Relaxed structures from a DFT study of Ge at the Σ5 (210)[001] symmetric tilt grain boundary in bcc Mo

They can include metastable forms and reference structures, such as a clean host or a free molecule. Learned potentials proposed many of the starting structures, and made any amorphous part.

A periodic cell (1 Ge and 145 Mo atoms), relaxed in r2SCAN with the first 21 atoms held:
146
Lattice="12.6031 0 0 0 7.0453 0 0 0 26.1918" pbc="T T T"
Mo 9.452 1.679 0
Mo 4.401 1.765 0.131
Mo 6.965 1.769 0.29
Mo 2.405 4.184 1.033
Mo 5.536 4.225 1.046
Mo 8.645 4.182 1.039
Mo 11.814 4.15 1.012
Mo 0.781 6.439 1.406
Mo 10.29 6.401 1.434
Mo 7.126 6.347 1.508
Mo 3.927 6.376 1.476
Mo 11.779 6.347 24.684
Mo 2.375 6.376 24.716
Mo 5.52 6.439 24.786
Mo 8.614 6.401 24.758
Mo 0.765 4.225 25.146
Mo 3.897 4.184 25.158
Mo 7.091 4.15 25.18
Mo 10.26 4.182 25.152
Mo 11.94 1.769 25.902
Mo 1.901 1.765 26.061
Mo 11.82 1.422 2.284
Mo 2.429 1.408 2.372
Mo 5.532 1.393 2.492
Mo 8.661 1.394 2.455
Mo 0.812 3.526 3.031
Mo 10.244 3.526 3.044
Mo 3.975 3.538 3.07
Mo 7.095 3.531 3.088
Mo 2.376 5.665 3.712
Mo 5.53 5.657 3.743
Mo 8.686 5.655 3.734
Mo 11.836 5.665 3.667
Mo 0.801 0.695 4.408
Mo 3.947 0.696 4.446
Mo 10.267 0.689 4.425
Mo 7.105 0.695 4.463
Mo 2.373 2.83 5.148
Mo 11.831 2.837 5.135
Mo 5.527 2.843 5.204
Mo 8.683 2.829 5.177
Mo 0.804 4.933 5.813
Mo 3.953 4.941 5.85
Mo 10.257 4.931 5.824
Mo 7.103 4.941 5.863
Mo 2.379 0.005 6.543
Mo 11.832 0.001 6.511
Mo 5.525 0 6.589
Mo 8.678 0.003 6.562
Mo 0.8 2.105 7.236
Mo 10.256 2.102 7.247
Mo 3.948 2.108 7.277
Mo 7.103 2.108 7.288
Mo 2.383 4.211 7.934
Mo 5.529 4.22 7.995
Mo 8.674 4.21 7.952
Mo 11.83 4.213 7.959
Mo 0.825 6.357 8.603
Mo 10.226 6.356 8.612
Mo 3.963 6.347 8.679
Mo 7.092 6.347 8.692
Mo 11.828 1.339 9.407
Mo 2.374 1.399 9.381
Mo 5.525 1.379 9.434
Mo 8.675 1.398 9.396
Mo 0.784 3.514 10.004
Mo 10.263 3.505 10.016
Mo 3.935 3.516 10.061
Mo 7.108 3.519 10.074
Ge 11.819 5.729 10.576
Mo 2.331 5.647 10.662
Mo 8.733 5.644 10.693
Mo 5.518 5.621 10.832
Mo 0.854 0.711 11.632
Mo 3.983 0.628 11.672
Mo 7.062 0.615 11.689
Mo 10.185 0.7 11.655
Mo 11.827 2.809 12.059
Mo 2.328 2.857 12.056
Mo 5.513 2.884 12.086
Mo 8.71 2.851 12.064
Mo 0.559 5.262 12.801
Mo 10.579 5.252 12.865
Mo 3.035 5.36 13.14
Mo 8.099 5.324 13.184
Mo 5.554 5.269 13.394
Mo 7.067 2.837 14.141
Mo 0.804 2.92 14.114
Mo 3.953 2.854 14.134
Mo 10.207 2.899 14.127
Mo 11.812 0.62 14.488
Mo 2.319 0.66 14.535
Mo 5.495 0.698 14.598
Mo 8.68 0.667 14.556
Mo 0.794 5.643 15.367
Mo 10.192 5.644 15.407
Mo 3.939 5.657 15.558
Mo 7.07 5.659 15.57
Mo 2.368 3.521 16.147
Mo 11.799 3.528 16.123
Mo 5.505 3.518 16.185
Mo 8.63 3.517 16.16
Mo 0.77 1.384 16.759
Mo 3.925 1.393 16.821
Mo 7.074 1.391 16.834
Mo 10.224 1.382 16.779
Mo 2.34 6.359 17.518
Mo 8.657 6.354 17.534
Mo 11.8 6.358 17.494
Mo 5.501 6.351 17.562
Mo 0.773 4.224 18.203
Mo 10.226 4.223 18.218
Mo 3.927 4.217 18.272
Mo 7.076 4.213 18.288
Mo 2.347 2.114 18.921
Mo 8.648 2.109 18.936
Mo 11.797 2.115 18.902
Mo 5.499 2.105 18.958
Mo 0.77 0.005 19.602
Mo 10.221 0.002 19.618
Mo 3.922 0.004 19.659
Mo 7.076 0.002 19.678
Mo 2.347 4.945 20.345
Mo 11.799 4.946 20.323
Mo 5.5 4.937 20.38
Mo 8.651 4.939 20.362
Mo 0.768 2.838 20.991
Mo 10.221 2.837 21.011
Mo 3.92 2.834 21.053
Mo 7.071 2.832 21.08
Mo 2.351 0.698 21.743
Mo 11.797 0.698 21.721
Mo 5.499 0.695 21.789
Mo 8.639 0.694 21.764
Mo 0.771 5.657 22.445
Mo 3.923 5.665 22.493
Mo 7.072 5.67 22.526
Mo 10.222 5.659 22.464
Mo 2.327 3.536 23.122
Mo 8.664 3.531 23.145
Mo 11.812 3.531 23.099
Mo 5.491 3.528 23.165
Mo 0.766 1.388 23.708
Mo 10.24 1.397 23.737
Mo 3.87 1.409 23.821
Mo 7.082 1.422 23.917

A periodic cell (1 Ge and 145 Mo atoms), relaxed in r2SCAN with the first 21 atoms held:
146
Lattice="12.6031 0 0 0 7.0453 0 0 0 26.1918" pbc="T T T"
Mo 9.452 1.679 0
Mo 4.401 1.765 0.131
Mo 6.965 1.769 0.29
Mo 2.405 4.184 1.033
Mo 5.536 4.225 1.046
Mo 8.645 4.182 1.039
Mo 11.814 4.15 1.012
Mo 0.781 6.439 1.406
Mo 10.29 6.401 1.434
Mo 7.126 6.347 1.508
Mo 3.927 6.376 1.476
Mo 11.779 6.347 24.684
Mo 2.375 6.376 24.716
Mo 5.52 6.439 24.786
Mo 8.614 6.401 24.758
Mo 0.765 4.225 25.146
Mo 3.897 4.184 25.158
Mo 7.091 4.15 25.18
Mo 10.26 4.182 25.152
Mo 11.94 1.769 25.902
Mo 1.901 1.765 26.061
Mo 11.822 1.421 2.273
Mo 2.426 1.408 2.368
Mo 8.662 1.395 2.448
Mo 5.527 1.39 2.484
Mo 0.813 3.532 3.035
Mo 10.243 3.527 3.039
Mo 3.972 3.538 3.073
Mo 7.092 3.53 3.087
Mo 2.378 5.67 3.705
Mo 5.524 5.659 3.74
Mo 8.681 5.657 3.712
Mo 11.837 5.67 3.661
Mo 0.802 0.698 4.407
Mo 10.267 0.694 4.421
Mo 3.945 0.703 4.458
Mo 7.101 0.697 4.458
Mo 2.372 2.837 5.143
Mo 11.832 2.834 5.106
Mo 5.52 2.842 5.197
Mo 8.676 2.837 5.157
Mo 0.805 4.942 5.821
Mo 10.256 4.938 5.813
Mo 3.946 4.944 5.855
Mo 7.097 4.953 5.855
Mo 8.678 0.008 6.536
Mo 11.835 0.005 6.508
Mo 2.373 0.006 6.553
Mo 5.513 0.004 6.573
Mo 0.801 2.111 7.241
Mo 10.252 2.113 7.237
Mo 3.944 2.119 7.286
Mo 7.095 2.122 7.257
Mo 8.677 4.223 7.916
Mo 11.828 4.216 7.9
Mo 2.373 4.217 7.953
Mo 5.514 4.227 7.98
Mo 0.803 6.359 8.648
Mo 10.256 6.361 8.617
Mo 3.948 6.356 8.692
Mo 7.084 6.373 8.663
Mo 2.368 1.385 9.407
Mo 5.506 1.39 9.408
Mo 8.682 1.41 9.36
Mo 11.827 1.393 9.358
Mo 0.768 3.521 10.025
Mo 7.104 3.534 10.022
Mo 10.25 3.539 10.005
Mo 3.938 3.537 10.074
Mo 8.688 5.659 10.608
Mo 11.807 5.672 10.619
Mo 2.318 5.646 10.726
Mo 5.539 5.62 10.823
Mo 0.821 0.686 11.621
Mo 10.173 0.727 11.58
Mo 4.035 0.62 11.689
Ge 7.118 0.683 11.699
Mo 11.79 2.834 12.047
Mo 2.328 2.875 12.059
Mo 5.535 2.885 12.068
Mo 8.681 2.932 12.07
Mo 10.369 5.298 12.814
Mo 0.332 5.288 12.951
Mo 7.878 5.386 13.057
Mo 2.814 5.291 13.235
Mo 5.36 5.181 13.412
Mo 3.959 2.83 14.137
Mo 0.82 2.867 14.125
Mo 10.225 2.903 14.112
Mo 7.072 2.847 14.159
Mo 11.802 0.614 14.495
Mo 8.706 0.649 14.6
Mo 2.318 0.672 14.562
Mo 5.487 0.698 14.662
Mo 10.23 5.623 15.382
Mo 0.833 5.644 15.461
Mo 7.064 5.658 15.531
Mo 3.935 5.659 15.585
Mo 11.818 3.519 16.125
Mo 2.383 3.513 16.157
Mo 5.503 3.517 16.194
Mo 8.64 3.525 16.154
Mo 0.778 1.387 16.786
Mo 3.94 1.393 16.832
Mo 7.085 1.384 16.84
Mo 10.23 1.377 16.761
Mo 8.663 6.347 17.538
Mo 2.349 6.352 17.539
Mo 11.805 6.352 17.499
Mo 5.515 6.344 17.571
Mo 0.779 4.215 18.23
Mo 10.234 4.212 18.217
Mo 3.935 4.209 18.288
Mo 7.086 4.213 18.279
Mo 2.354 2.106 18.936
Mo 8.655 2.107 18.935
Mo 11.802 2.11 18.908
Mo 5.508 2.102 18.966
Mo 0.774 0.001 19.62
Mo 10.225 7.045 19.612
Mo 3.933 0.001 19.668
Mo 7.085 -0.001 19.681
Mo 11.802 4.942 20.328
Mo 2.354 4.941 20.356
Mo 5.509 4.934 20.386
Mo 8.657 4.935 20.363
Mo 0.772 2.834 21.002
Mo 10.226 2.832 21.013
Mo 3.927 2.832 21.064
Mo 7.079 2.831 21.08
Mo 11.799 0.695 21.726
Mo 2.357 0.694 21.752
Mo 5.506 0.693 21.792
Mo 8.644 0.693 21.765
Mo 0.774 5.654 22.451
Mo 3.93 5.663 22.5
Mo 7.077 5.668 22.528
Mo 10.225 5.657 22.463
Mo 2.33 3.533 23.128
Mo 8.667 3.529 23.145
Mo 11.813 3.529 23.102
Mo 5.495 3.524 23.166
Mo 0.767 1.387 23.709
Mo 10.242 1.395 23.739
Mo 3.872 1.406 23.826
Mo 7.087 1.421 23.916

A slab (1 Ge and 146 Mo atoms), relaxed in r2SCAN with the first 21 atoms held:
147
Lattice="12.6031 0 0 0 7.0453 0 0 0 38.36" pbc="T T F"
Mo 2.376 6.385 17.696
Mo 5.518 6.445 17.735
Mo 8.611 6.407 17.716
Mo 11.773 6.369 17.674
Mo 0.765 4.234 18.107
Mo 3.894 4.19 18.112
Mo 7.087 4.167 18.13
Mo 10.257 4.192 18.113
Mo 11.947 1.785 18.876
Mo 1.913 1.766 19.008
Mo 9.458 1.677 19.153
Mo 4.397 1.759 19.28
Mo 6.964 1.787 19.431
Mo 2.398 4.194 20.187
Mo 5.528 4.236 20.19
Mo 8.638 4.195 20.188
Mo 11.805 4.174 20.171
Mo 0.776 6.447 20.563
Mo 3.915 6.391 20.597
Mo 7.118 6.372 20.633
Mo 10.282 6.41 20.575
Mo 5.482 4.872 6.501
Mo 8.651 4.87 6.497
Mo 0.768 2.701 7.139
Mo 3.973 2.873 7.113
Mo 7.068 2.878 7.06
Mo 10.162 2.876 7.109
Mo 2.329 0.8 7.703
Mo 5.486 0.795 7.721
Mo 8.65 0.794 7.716
Mo 11.81 0.801 7.7
Mo 7.067 5.646 8.32
Mo 3.933 5.665 8.335
Mo 10.203 5.667 8.33
Mo 0.768 5.757 8.42
Mo 2.341 3.56 9.048
Mo 11.796 3.562 9.044
Mo 5.494 3.538 9.12
Mo 8.642 3.537 9.116
Mo 0.768 1.435 9.794
Mo 3.904 1.423 9.778
Mo 7.068 1.405 9.782
Mo 10.232 1.424 9.771
Mo 2.332 6.356 10.46
Mo 5.479 6.357 10.503
Mo 8.656 6.357 10.497
Mo 11.807 6.357 10.455
Mo 0.768 4.247 11.177
Mo 3.912 4.255 11.189
Mo 7.067 4.257 11.216
Mo 10.225 4.255 11.18
Mo 2.347 2.135 11.891
Mo 5.497 2.135 11.915
Mo 8.637 2.134 11.91
Mo 11.792 2.134 11.886
Mo 0.77 0.023 12.575
Mo 3.926 0.027 12.604
Mo 7.066 0.032 12.628
Mo 10.209 0.026 12.59
Mo 2.347 4.969 13.306
Mo 5.496 4.959 13.329
Mo 8.637 4.96 13.322
Mo 11.793 4.969 13.296
Mo 0.768 2.862 13.96
Mo 3.921 2.86 13.998
Mo 7.067 2.855 14.026
Mo 10.214 2.861 13.978
Mo 2.351 0.717 14.714
Mo 5.496 0.715 14.736
Mo 8.633 0.712 14.724
Mo 11.792 0.717 14.699
Mo 0.769 5.679 15.411
Mo 3.923 5.685 15.441
Mo 10.214 5.679 15.427
Mo 7.066 5.689 15.47
Mo 5.486 3.548 16.111
Mo 8.66 3.55 16.102
Mo 2.324 3.558 16.085
Mo 11.808 3.554 16.071
Mo 0.764 1.409 16.666
Mo 10.239 1.413 16.7
Mo 3.874 1.423 16.77
Mo 7.082 1.434 16.865
Mo 11.809 1.435 21.444
Mo 2.418 1.422 21.525
Mo 5.529 1.409 21.633
Mo 8.657 1.413 21.603
Mo 0.804 3.543 22.181
Mo 7.089 3.549 22.226
Mo 3.968 3.556 22.214
Mo 10.236 3.551 22.195
Mo 11.832 5.686 22.834
Mo 2.369 5.682 22.863
Mo 5.521 5.676 22.887
Mo 8.681 5.679 22.875
Mo 0.798 0.711 23.567
Mo 3.94 0.711 23.585
Mo 7.102 0.714 23.603
Mo 10.265 0.709 23.566
Mo 2.373 2.854 24.302
Mo 5.523 2.863 24.343
Mo 8.682 2.858 24.32
Mo 11.833 2.854 24.279
Mo 0.8 4.947 24.963
Mo 3.942 4.961 24.996
Mo 7.101 4.962 24.99
Mo 10.261 4.959 24.979
Mo 2.368 0.028 25.703
Mo 5.521 0.022 25.719
Mo 8.686 0.026 25.712
Mo 11.838 0.027 25.676
Mo 0.8 2.139 26.393
Mo 3.943 2.126 26.408
Mo 7.102 2.136 26.412
Mo 10.261 2.126 26.388
Mo 2.377 4.252 27.118
Mo 5.528 4.257 27.128
Mo 8.675 4.253 27.112
Mo 11.833 4.255 27.094
Mo 7.107 6.344 27.816
Mo 10.243 6.349 27.815
Mo 0.793 6.356 27.777
Mo 3.967 6.356 27.837
Mo 2.38 1.405 28.548
Mo 5.552 1.426 28.516
Mo 8.672 1.427 28.529
Mo 11.813 1.412 28.508
Mo 0.794 3.524 29.209
Mo 3.967 3.51 29.229
Mo 10.251 3.526 29.185
Mo 7.11 3.568 29.245
Mo 8.678 5.688 29.947
Mo 2.385 5.633 29.965
Mo 5.546 5.69 29.95
Mo 11.817 5.653 29.959
Mo 0.734 0.746 30.601
Mo 4.019 0.786 30.637
Mo 7.108 0.77 30.553
Mo 10.235 0.813 30.586
Mo 5.511 2.863 31.201
Mo 8.74 2.874 31.197
Mo 2.347 2.862 31.338
Mo 11.83 2.887 31.262
Mo 3.894 4.916 31.832
Mo 10.297 4.875 31.805
Mo 0.824 4.889 31.867
Ge 2.364 7.022 32.46

A slab (1 Ge and 146 Mo atoms), relaxed in r2SCAN with the first 21 atoms held:
147
Lattice="12.6031 0 0 0 7.0453 0 0 0 38.36" pbc="T T F"
Mo 2.376 6.385 17.696
Mo 5.518 6.445 17.735
Mo 8.611 6.407 17.716
Mo 11.773 6.369 17.674
Mo 0.765 4.234 18.107
Mo 3.894 4.19 18.112
Mo 7.087 4.167 18.13
Mo 10.257 4.192 18.113
Mo 11.947 1.785 18.876
Mo 1.913 1.766 19.008
Mo 9.458 1.677 19.153
Mo 4.397 1.759 19.28
Mo 6.964 1.787 19.431
Mo 2.398 4.194 20.187
Mo 5.528 4.236 20.19
Mo 8.638 4.195 20.188
Mo 11.805 4.174 20.171
Mo 0.776 6.447 20.563
Mo 3.915 6.391 20.597
Mo 7.118 6.372 20.633
Mo 10.282 6.41 20.575
Mo 8.697 4.837 6.475
Mo 5.532 4.875 6.49
Ge 11.745 4.88 6.462
Mo 7.081 2.883 7.041
Mo 0.709 2.8 7.13
Mo 10.161 2.812 7.103
Mo 3.979 2.854 7.11
Mo 2.357 0.749 7.718
Mo 11.806 0.725 7.659
Mo 5.48 0.8 7.7
Mo 8.612 0.775 7.725
Mo 7.052 5.643 8.318
Mo 0.799 5.721 8.348
Mo 3.929 5.671 8.341
Mo 10.159 5.689 8.395
Mo 11.795 3.534 9.046
Mo 2.344 3.553 9.041
Mo 5.492 3.524 9.109
Mo 8.632 3.522 9.123
Mo 0.772 1.409 9.764
Mo 3.899 1.414 9.775
Mo 7.062 1.405 9.778
Mo 10.226 1.413 9.772
Mo 2.349 6.346 10.477
Mo 5.483 6.344 10.488
Mo 8.639 6.348 10.523
Mo 11.809 6.35 10.47
Mo 0.771 4.248 11.162
Mo 3.911 4.248 11.188
Mo 7.063 4.25 11.217
Mo 10.216 4.252 11.193
Mo 2.343 2.13 11.885
Mo 5.493 2.127 11.912
Mo 8.639 2.129 11.912
Mo 11.793 2.128 11.874
Mo 0.768 0.018 12.57
Mo 3.921 0.023 12.603
Mo 7.062 0.03 12.632
Mo 10.208 0.023 12.595
Mo 8.638 4.949 13.329
Mo 2.346 4.96 13.309
Mo 5.494 4.953 13.328
Mo 11.793 4.959 13.295
Mo 0.767 2.856 13.955
Mo 3.919 2.854 13.997
Mo 7.066 2.852 14.028
Mo 10.216 2.853 13.982
Mo 2.351 0.712 14.71
Mo 5.496 0.71 14.738
Mo 8.632 0.707 14.725
Mo 11.793 0.711 14.698
Mo 0.768 5.674 15.409
Mo 3.921 5.681 15.438
Mo 10.214 5.674 15.427
Mo 7.064 5.684 15.472
Mo 5.485 3.544 16.112
Mo 8.659 3.545 16.105
Mo 11.808 3.549 16.071
Mo 2.323 3.552 16.085
Mo 0.764 1.405 16.667
Mo 10.239 1.41 16.701
Mo 3.873 1.42 16.768
Mo 7.081 1.432 16.863
Mo 11.808 1.436 21.444
Mo 2.418 1.423 21.524
Mo 5.528 1.41 21.632
Mo 8.655 1.415 21.605
Mo 0.802 3.543 22.18
Mo 3.967 3.557 22.212
Mo 7.088 3.55 22.226
Mo 10.234 3.552 22.196
Mo 11.829 5.687 22.835
Mo 2.368 5.683 22.859
Mo 5.521 5.677 22.888
Mo 8.68 5.679 22.877
Mo 0.795 0.712 23.564
Mo 3.939 0.713 23.582
Mo 7.102 0.715 23.604
Mo 10.263 0.71 23.569
Mo 2.369 2.856 24.297
Mo 5.522 2.864 24.341
Mo 8.679 2.86 24.326
Mo 11.828 2.855 24.279
Mo 0.795 4.948 24.959
Mo 3.942 4.965 24.992
Mo 7.101 4.963 24.993
Mo 10.257 4.96 24.982
Mo 2.364 0.03 25.695
Mo 5.521 0.027 25.722
Mo 8.682 0.026 25.714
Mo 11.832 0.03 25.681
Mo 0.796 2.135 26.387
Mo 3.942 2.125 26.401
Mo 7.101 2.133 26.417
Mo 10.257 2.124 26.395
Mo 2.371 4.255 27.1
Mo 5.529 4.256 27.125
Mo 8.672 4.254 27.118
Mo 11.826 4.254 27.092
Mo 0.796 6.348 27.771
Mo 7.1 6.347 27.823
Mo 3.958 6.353 27.829
Mo 10.241 6.351 27.822
Mo 2.375 1.41 28.536
Mo 5.535 1.427 28.535
Mo 8.666 1.426 28.53
Mo 11.822 1.409 28.531
Mo 0.798 3.534 29.183
Mo 3.951 3.528 29.198
Mo 10.248 3.528 29.192
Mo 7.1 3.571 29.246
Mo 2.378 5.657 29.972
Mo 5.527 5.7 29.958
Mo 8.673 5.699 29.954
Mo 11.82 5.656 29.968
Mo 0.797 0.771 30.572
Mo 3.967 0.805 30.61
Mo 7.099 0.768 30.574
Mo 10.231 0.805 30.605
Mo 5.473 2.875 31.192
Mo 8.726 2.873 31.19
Mo 2.351 2.885 31.272
Mo 11.846 2.883 31.269
Mo 3.909 4.894 31.801
Mo 10.29 4.895 31.796
Mo 0.795 4.777 31.854

A slab (1 Ge and 145 Mo atoms), relaxed in r2SCAN with the first 21 atoms held:
146
Lattice="12.6031 0 0 0 7.0453 0 0 0 38.36" pbc="T T F"
Mo 2.376 6.385 17.696
Mo 5.518 6.445 17.735
Mo 8.611 6.407 17.716
Mo 11.773 6.369 17.674
Mo 0.765 4.234 18.107
Mo 3.894 4.19 18.112
Mo 7.087 4.167 18.13
Mo 10.257 4.192 18.113
Mo 11.947 1.785 18.876
Mo 1.913 1.766 19.008
Mo 9.458 1.677 19.153
Mo 4.397 1.759 19.28
Mo 6.964 1.787 19.431
Mo 2.398 4.194 20.187
Mo 5.528 4.236 20.19
Mo 8.638 4.195 20.188
Mo 11.805 4.174 20.171
Mo 0.776 6.447 20.563
Mo 3.915 6.391 20.597
Mo 7.118 6.372 20.633
Mo 10.282 6.41 20.575
Mo 5.484 4.869 6.499
Mo 8.654 4.867 6.496
Mo 0.771 2.697 7.137
Mo 3.975 2.871 7.112
Mo 7.07 2.876 7.059
Mo 10.165 2.874 7.108
Mo 2.332 0.798 7.701
Mo 5.489 0.792 7.72
Mo 8.653 0.792 7.715
Mo 11.813 0.8 7.698
Mo 7.07 5.644 8.319
Mo 3.936 5.663 8.334
Mo 10.206 5.665 8.329
Mo 0.77 5.755 8.419
Mo 2.344 3.558 9.047
Mo 11.799 3.56 9.043
Mo 5.497 3.536 9.119
Mo 8.645 3.535 9.114
Mo 0.77 1.433 9.793
Mo 3.907 1.422 9.777
Mo 7.07 1.403 9.78
Mo 10.235 1.422 9.77
Mo 2.334 6.354 10.458
Mo 5.482 6.355 10.502
Mo 8.658 6.355 10.496
Mo 11.809 6.355 10.454
Mo 0.77 4.245 11.176
Mo 3.914 4.253 11.188
Mo 7.069 4.255 11.215
Mo 10.227 4.254 11.179
Mo 2.349 2.133 11.89
Mo 5.5 2.133 11.914
Mo 8.639 2.132 11.909
Mo 11.794 2.132 11.885
Mo 0.772 0.022 12.574
Mo 3.928 0.025 12.603
Mo 7.068 0.03 12.627
Mo 10.211 0.024 12.589
Mo 2.349 4.967 13.305
Mo 5.498 4.958 13.328
Mo 8.639 4.959 13.321
Mo 11.795 4.967 13.295
Mo 0.77 2.86 13.959
Mo 3.922 2.858 13.998
Mo 7.068 2.853 14.026
Mo 10.216 2.86 13.977
Mo 2.353 0.715 14.713
Mo 5.497 0.713 14.735
Mo 8.634 0.71 14.723
Mo 11.793 0.715 14.698
Mo 0.77 5.677 15.411
Mo 3.925 5.683 15.441
Mo 10.216 5.677 15.427
Mo 7.067 5.687 15.47
Mo 5.487 3.546 16.11
Mo 8.661 3.548 16.102
Mo 2.325 3.556 16.085
Mo 11.809 3.552 16.07
Mo 0.765 1.407 16.666
Mo 10.24 1.413 16.699
Mo 3.876 1.421 16.769
Mo 7.083 1.433 16.864
Mo 11.806 1.438 21.44
Mo 2.415 1.422 21.521
Mo 5.528 1.409 21.632
Mo 8.656 1.414 21.605
Mo 0.8 3.546 22.185
Mo 3.967 3.556 22.214
Mo 7.089 3.551 22.23
Mo 10.232 3.552 22.196
Mo 11.828 5.689 22.833
Mo 2.368 5.682 22.852
Mo 5.522 5.677 22.886
Mo 8.679 5.679 22.879
Mo 0.793 0.713 23.561
Mo 3.939 0.713 23.585
Mo 7.1 0.716 23.605
Mo 10.26 0.712 23.572
Mo 2.369 2.857 24.291
Mo 5.522 2.863 24.339
Mo 8.678 2.857 24.329
Mo 11.824 2.854 24.277
Mo 0.792 4.952 24.964
Mo 3.943 4.964 24.99
Mo 7.1 4.964 25.002
Mo 10.253 4.957 24.983
Mo 2.367 0.033 25.682
Mo 5.521 0.027 25.718
Mo 8.683 0.02 25.722
Mo 11.829 0.028 25.675
Mo 0.794 2.133 26.383
Mo 3.942 2.13 26.398
Mo 7.102 2.133 26.42
Mo 10.251 2.131 26.414
Mo 2.371 4.255 27.09
Mo 5.53 4.253 27.128
Mo 8.671 4.25 27.131
Mo 11.824 4.253 27.09
Mo 3.954 6.349 27.825
Mo 0.794 6.352 27.77
Mo 7.094 6.352 27.826
Mo 10.236 6.351 27.819
Mo 2.373 1.409 28.526
Mo 5.541 1.42 28.537
Mo 8.671 1.412 28.53
Mo 11.814 1.415 28.517
Mo 0.806 3.526 29.172
Mo 3.946 3.527 29.201
Mo 10.246 3.535 29.245
Mo 7.095 3.558 29.263
Mo 8.643 5.724 29.945
Mo 11.881 5.687 29.896
Mo 2.384 5.649 29.985
Mo 5.511 5.678 29.966
Mo 10.238 0.727 30.632
Mo 0.824 0.78 30.57
Mo 3.959 0.803 30.608
Mo 7.085 0.755 30.584
Mo 8.732 2.803 31.166
Mo 11.875 2.809 31.193
Mo 5.457 2.861 31.197
Mo 2.354 2.889 31.262
Mo 0.735 4.841 31.82
Mo 3.901 4.878 31.816
Ge 10.298 4.886 31.831

A slab (1 Ge and 145 Mo atoms), relaxed in r2SCAN with the first 21 atoms held:
146
Lattice="12.6031 0 0 0 7.0453 0 0 0 38.36" pbc="T T F"
Mo 2.376 6.385 17.696
Mo 5.518 6.445 17.735
Mo 8.611 6.407 17.716
Mo 11.773 6.369 17.674
Mo 0.765 4.234 18.107
Mo 3.894 4.19 18.112
Mo 7.087 4.167 18.13
Mo 10.257 4.192 18.113
Mo 11.947 1.785 18.876
Mo 1.913 1.766 19.008
Mo 9.458 1.677 19.153
Mo 4.397 1.759 19.28
Mo 6.964 1.787 19.431
Mo 2.398 4.194 20.187
Mo 5.528 4.236 20.19
Mo 8.638 4.195 20.188
Mo 11.805 4.174 20.171
Mo 0.776 6.447 20.563
Mo 3.915 6.391 20.597
Mo 7.118 6.372 20.633
Mo 10.282 6.41 20.575
Ge 5.493 4.896 6.465
Mo 8.582 4.858 6.506
Mo 0.758 2.694 7.149
Mo 3.984 2.782 7.14
Mo 7.089 2.806 7.111
Mo 10.158 2.876 7.106
Mo 5.488 0.697 7.671
Mo 2.322 0.774 7.706
Mo 8.672 0.8 7.715
Mo 11.806 0.769 7.718
Mo 10.208 5.638 8.311
Mo 0.741 5.731 8.421
Mo 3.887 5.683 8.377
Mo 7.124 5.652 8.392
Mo 2.336 3.536 9.034
Mo 11.796 3.549 9.037
Mo 5.486 3.534 9.061
Mo 8.647 3.523 9.122
Mo 0.775 1.413 9.799
Mo 3.908 1.401 9.779
Mo 7.057 1.396 9.782
Mo 10.23 1.408 9.773
Mo 2.326 6.343 10.466
Mo 5.478 6.343 10.498
Mo 8.653 6.344 10.494
Mo 11.802 6.343 10.463
Mo 0.768 4.231 11.177
Mo 3.909 4.236 11.183
Mo 7.064 4.242 11.218
Mo 10.225 4.242 11.187
Mo 2.347 2.123 11.891
Mo 5.493 2.131 11.89
Mo 8.634 2.123 11.909
Mo 11.791 2.127 11.887
Mo 0.77 0.011 12.585
Mo 3.924 0.011 12.597
Mo 7.062 0.02 12.63
Mo 10.21 0.017 12.599
Mo 5.494 4.947 13.323
Mo 2.346 4.961 13.3
Mo 8.635 4.953 13.315
Mo 11.791 4.96 13.299
Mo 3.92 2.847 13.998
Mo 7.064 2.845 14.029
Mo 0.766 2.852 13.963
Mo 10.213 2.853 13.982
Mo 2.349 0.711 14.714
Mo 5.494 0.709 14.731
Mo 8.631 0.705 14.723
Mo 11.79 0.71 14.696
Mo 0.768 5.672 15.415
Mo 3.923 5.678 15.439
Mo 10.214 5.673 15.434
Mo 7.063 5.685 15.472
Mo 5.485 3.543 16.108
Mo 8.657 3.547 16.096
Mo 11.807 3.547 16.069
Mo 2.325 3.553 16.081
Mo 0.763 1.404 16.669
Mo 10.235 1.41 16.702
Mo 3.875 1.42 16.771
Mo 7.081 1.434 16.869
Mo 11.808 1.436 21.444
Mo 2.418 1.424 21.524
Mo 5.528 1.411 21.634
Mo 8.656 1.416 21.606
Mo 0.803 3.543 22.181
Mo 3.968 3.558 22.213
Mo 7.089 3.551 22.227
Mo 10.234 3.553 22.196
Mo 11.829 5.688 22.835
Mo 2.368 5.684 22.859
Mo 5.522 5.678 22.888
Mo 8.681 5.68 22.877
Mo 0.795 0.713 23.564
Mo 3.94 0.714 23.582
Mo 7.102 0.716 23.604
Mo 10.263 0.711 23.569
Mo 2.37 2.858 24.297
Mo 5.523 2.865 24.341
Mo 8.68 2.861 24.327
Mo 11.829 2.856 24.279
Mo 0.796 4.95 24.96
Mo 3.942 4.966 24.993
Mo 7.102 4.964 24.993
Mo 10.258 4.961 24.982
Mo 2.365 0.031 25.695
Mo 5.522 0.028 25.722
Mo 8.683 0.027 25.715
Mo 11.832 0.031 25.681
Mo 0.797 2.136 26.388
Mo 3.943 2.126 26.401
Mo 7.102 2.134 26.417
Mo 10.258 2.125 26.395
Mo 2.372 4.256 27.1
Mo 5.53 4.256 27.125
Mo 8.673 4.255 27.118
Mo 11.827 4.255 27.093
Mo 0.797 6.35 27.772
Mo 7.101 6.348 27.824
Mo 3.959 6.354 27.83
Mo 10.242 6.352 27.822
Mo 2.377 1.411 28.537
Mo 5.536 1.428 28.535
Mo 8.667 1.427 28.53
Mo 11.823 1.409 28.532
Mo 0.799 3.535 29.183
Mo 3.952 3.529 29.198
Mo 10.249 3.529 29.193
Mo 7.101 3.571 29.246
Mo 2.38 5.658 29.972
Mo 5.528 5.701 29.957
Mo 8.674 5.7 29.953
Mo 11.821 5.657 29.968
Mo 0.799 0.773 30.572
Mo 3.969 0.807 30.61
Mo 7.101 0.769 30.575
Mo 10.232 0.806 30.605
Mo 5.475 2.876 31.192
Mo 8.727 2.875 31.19
Mo 2.352 2.887 31.273
Mo 11.847 2.885 31.269
Mo 3.91 4.895 31.801
Mo 10.291 4.896 31.797
Mo 0.796 4.779 31.854
